Relaxed structures from a DFT study of the etch step (*Ge)2(*GeCl)GeCl + MeOH(g) → (*Ge)2(*GeCl)Ge(OCH3) + HCl(g) (MeOH replacing Cl) on Ge(100)-(2×1), with one Cl on each dimer atom

They can include metastable forms, forms that only their symmetry keeps from distorting, and reference structures, such as a clean host or a free molecule. Many lattices were held, and may come from another functional. Learned potentials proposed many of the starting structures, and made any amorphous part.

A slab (1 C, 7 Cl, 56 Ge, 19 H and 1 O atoms), relaxed in r2SCAN+rVV10 with the first 32 atoms held:
84
Lattice="11.3135 0 0 0 11.3135 0 0 0 27.5" pbc="T T F"
H 3.676 0.848 6.005
H 9.331 0.846 6
H 4.809 1.98 6.005
H 10.467 1.982 6
H 0.846 3.674 6
H 6.505 3.676 6.005
H 1.982 4.811 6
H 7.637 4.809 6.005
H 3.674 6.503 6
H 9.333 6.505 6.005
H 4.811 7.639 6
H 10.465 7.637 6.005
H 0.848 9.333 6.005
H 6.503 9.331 6
H 1.98 10.465 6.005
H 7.639 10.467 6
Ge 2.828 0 6.937
Ge 8.485 0 6.937
Ge 0 2.828 6.937
Ge 5.657 2.828 6.937
Ge 2.828 5.657 6.937
Ge 8.485 5.657 6.937
Ge 0 8.485 6.937
Ge 5.657 8.485 6.937
Ge 1.414 1.414 8.351
Ge 7.071 1.414 8.351
Ge 4.243 4.243 8.351
Ge 9.899 4.243 8.351
Ge 1.414 7.071 8.351
Ge 7.071 7.071 8.351
Ge 4.243 9.899 8.351
Ge 9.899 9.899 8.351
Ge 11.292 0.021 9.761
Ge 2.81 2.848 9.766
Ge 8.499 2.811 9.766
Ge 0.023 5.637 9.759
Ge 5.637 5.676 9.763
Ge 2.849 8.461 9.762
Ge 8.466 8.505 9.762
Ge 5.675 11.301 9.764
Ge 4.248 1.425 11.116
Ge 7.065 4.243 11.112
Ge 9.904 7.07 11.095
Ge 1.414 9.898 11.095
Ge 7.07 9.905 11.247
Ge 9.897 1.415 11.252
Ge 1.413 4.244 11.254
Ge 4.242 7.067 11.256
Ge 5.646 2.848 12.516
Ge 8.5 5.654 12.473
Ge -0.001 8.487 12.475
Ge 2.831 11.306 12.473
Ge 8.482 0.004 12.713
Ge 11.308 2.83 12.709
Ge 2.828 5.651 12.718
Ge 5.661 8.488 12.699
Ge 1.469 1.341 14.01
Ge 7.014 1.485 14.042
Ge 9.831 4.298 14.039
Ge 7.15 7.017 13.996
Ge 1.347 7.131 14.018
Ge 9.963 9.836 14.023
Ge 4.185 9.957 14.023
Ge 4.294 4.201 14.084
Ge 5.133 0.521 15.282
Ge 3.329 2.286 15.278
Ge 7.94 3.373 15.302
Ge 6.188 5.206 15.298
Ge 10.789 6.181 15.282
Ge 9.004 7.968 15.281
Ge 2.311 8.999 15.272
Ge 0.523 10.785 15.282
O 5.915 5.897 16.905
Cl 5.636 0.027 17.322
Cl 2.7 2.675 17.312
Cl 8.483 2.846 17.331
Cl 0.028 5.659 17.304
Cl 2.86 8.445 17.29
Cl 8.468 8.508 17.298
Cl 11.294 11.294 17.307
H 4.044 5.266 17.583
C 5.102 5.207 17.857
H 5.389 4.154 17.956
H 5.249 5.705 18.816

A slab (1 C, 7 Cl, 56 Ge, 19 H and 1 O atoms), relaxed in r2SCAN+rVV10 with the first 32 atoms held:
84
Lattice="11.3135 0 0 0 11.3135 0 0 0 27.5" pbc="T T F"
H 3.676 0.848 6.005
H 9.331 0.846 6
H 4.809 1.98 6.005
H 10.467 1.982 6
H 0.846 3.674 6
H 6.505 3.676 6.005
H 1.982 4.81 6
H 7.637 4.809 6.005
H 3.674 6.503 6
H 9.333 6.505 6.005
H 4.81 7.639 6
H 10.465 7.637 6.005
H 0.848 9.333 6.005
H 6.503 9.331 6
H 1.98 10.465 6.005
H 7.639 10.467 6
Ge 2.828 0 6.937
Ge 8.485 0 6.937
Ge 0 2.828 6.937
Ge 5.657 2.828 6.937
Ge 2.828 5.657 6.937
Ge 8.485 5.657 6.937
Ge 0 8.485 6.937
Ge 5.657 8.485 6.937
Ge 1.414 1.414 8.351
Ge 7.071 1.414 8.351
Ge 4.243 4.243 8.351
Ge 9.899 4.243 8.351
Ge 1.414 7.071 8.351
Ge 7.071 7.071 8.351
Ge 4.243 9.899 8.351
Ge 9.899 9.899 8.351
Ge 11.292 0.021 9.762
Ge 2.811 2.847 9.766
Ge 8.498 2.811 9.767
Ge 0.023 5.635 9.76
Ge 5.638 5.676 9.764
Ge 2.849 8.462 9.763
Ge 8.467 8.505 9.764
Ge 5.676 11.3 9.765
Ge 4.248 1.424 11.117
Ge 7.065 4.243 11.115
Ge 9.903 7.067 11.098
Ge 1.414 9.898 11.098
Ge 7.071 9.904 11.25
Ge 9.895 1.413 11.252
Ge 1.414 4.241 11.254
Ge 4.241 7.066 11.255
Ge 5.649 2.844 12.518
Ge 8.498 5.652 12.479
Ge -0.001 8.485 12.477
Ge 2.831 11.305 12.477
Ge 8.484 0.002 12.717
Ge 11.31 2.826 12.71
Ge 2.83 5.649 12.719
Ge 5.661 8.486 12.701
Ge 1.472 1.339 14.016
Ge 7.02 1.485 14.048
Ge 9.835 4.296 14.038
Ge 7.147 7.017 14.002
Ge 1.35 7.132 14.02
Ge 9.965 9.835 14.028
Ge 4.187 9.956 14.027
Ge 4.3 4.201 14.085
Ge 5.14 0.519 15.285
Ge 3.337 2.284 15.28
Ge 7.945 3.376 15.306
Ge 6.19 5.205 15.309
Ge 10.792 6.179 15.279
Ge 9.007 7.964 15.284
Ge 2.315 8.996 15.283
Ge 0.527 10.782 15.288
O 5.924 5.897 16.918
Cl 5.646 0.013 17.323
Cl 2.726 2.679 17.32
Cl 8.492 2.855 17.336
Cl 0.028 5.659 17.304
Cl 2.861 8.437 17.298
Cl 8.488 8.488 17.31
Cl 11.294 11.292 17.312
H 4.14 5.159 17.708
C 5.213 5.171 17.922
H 5.574 4.14 18.015
H 5.385 5.689 18.867

A slab (1 C, 7 Cl, 56 Ge, 19 H and 1 O atoms), relaxed in r2SCAN+rVV10 with the first 32 atoms held:
84
Lattice="11.3135 0 0 0 11.3135 0 0 0 27.5" pbc="T T F"
H 3.676 0.848 6.005
H 9.331 0.846 6
H 4.809 1.98 6.005
H 10.467 1.982 6
H 0.846 3.674 6
H 6.505 3.676 6.005
H 1.982 4.811 6
H 7.637 4.809 6.005
H 3.674 6.503 6
H 9.333 6.505 6.005
H 4.811 7.639 6
H 10.465 7.637 6.005
H 0.848 9.333 6.005
H 6.503 9.331 6
H 1.98 10.465 6.005
H 7.639 10.467 6
Ge 2.828 0 6.937
Ge 8.485 0 6.937
Ge 0 2.828 6.937
Ge 5.657 2.828 6.937
Ge 2.828 5.657 6.937
Ge 8.485 5.657 6.937
Ge 0 8.485 6.937
Ge 5.657 8.485 6.937
Ge 1.414 1.414 8.351
Ge 7.071 1.414 8.351
Ge 4.243 4.243 8.351
Ge 9.899 4.243 8.351
Ge 1.414 7.071 8.351
Ge 7.071 7.071 8.351
Ge 4.243 9.899 8.351
Ge 9.899 9.899 8.351
Ge 11.291 0.022 9.76
Ge 2.811 2.846 9.766
Ge 8.498 2.811 9.766
Ge 0.023 5.636 9.76
Ge 5.637 5.675 9.763
Ge 2.849 8.461 9.761
Ge 8.466 8.505 9.762
Ge 5.675 11.301 9.764
Ge 4.247 1.422 11.116
Ge 7.062 4.241 11.114
Ge 9.903 7.068 11.096
Ge 1.413 9.897 11.093
Ge 7.07 9.904 11.247
Ge 9.895 1.415 11.25
Ge 1.414 4.242 11.252
Ge 4.241 7.065 11.253
Ge 5.642 2.847 12.518
Ge 8.497 5.651 12.474
Ge 11.31 8.488 12.473
Ge 2.829 11.303 12.472
Ge 8.48 0.005 12.713
Ge 11.308 2.828 12.707
Ge 2.828 5.65 12.717
Ge 5.659 8.487 12.698
Ge 1.47 1.339 14.007
Ge 7.014 1.488 14.045
Ge 9.833 4.298 14.036
Ge 7.149 7.018 13.996
Ge 1.347 7.133 14.014
Ge 9.962 9.838 14.021
Ge 4.184 9.956 14.023
Ge 4.295 4.204 14.088
Ge 5.134 0.52 15.28
Ge 3.33 2.282 15.276
Ge 7.941 3.378 15.302
Ge 6.188 5.208 15.302
Ge 10.792 6.18 15.278
Ge 9.006 7.966 15.277
Ge 2.309 8.999 15.274
Ge 0.522 10.785 15.281
O 5.905 5.896 16.91
Cl 5.629 0.02 17.322
Cl 2.697 2.65 17.314
Cl 8.481 2.864 17.335
Cl 0.03 5.657 17.3
Cl 2.851 8.441 17.291
Cl 8.474 8.502 17.296
Cl 11.284 11.294 17.304
H 4.036 5.192 17.519
C 5.081 5.199 17.846
H 5.417 4.168 18.001
H 5.151 5.741 18.79
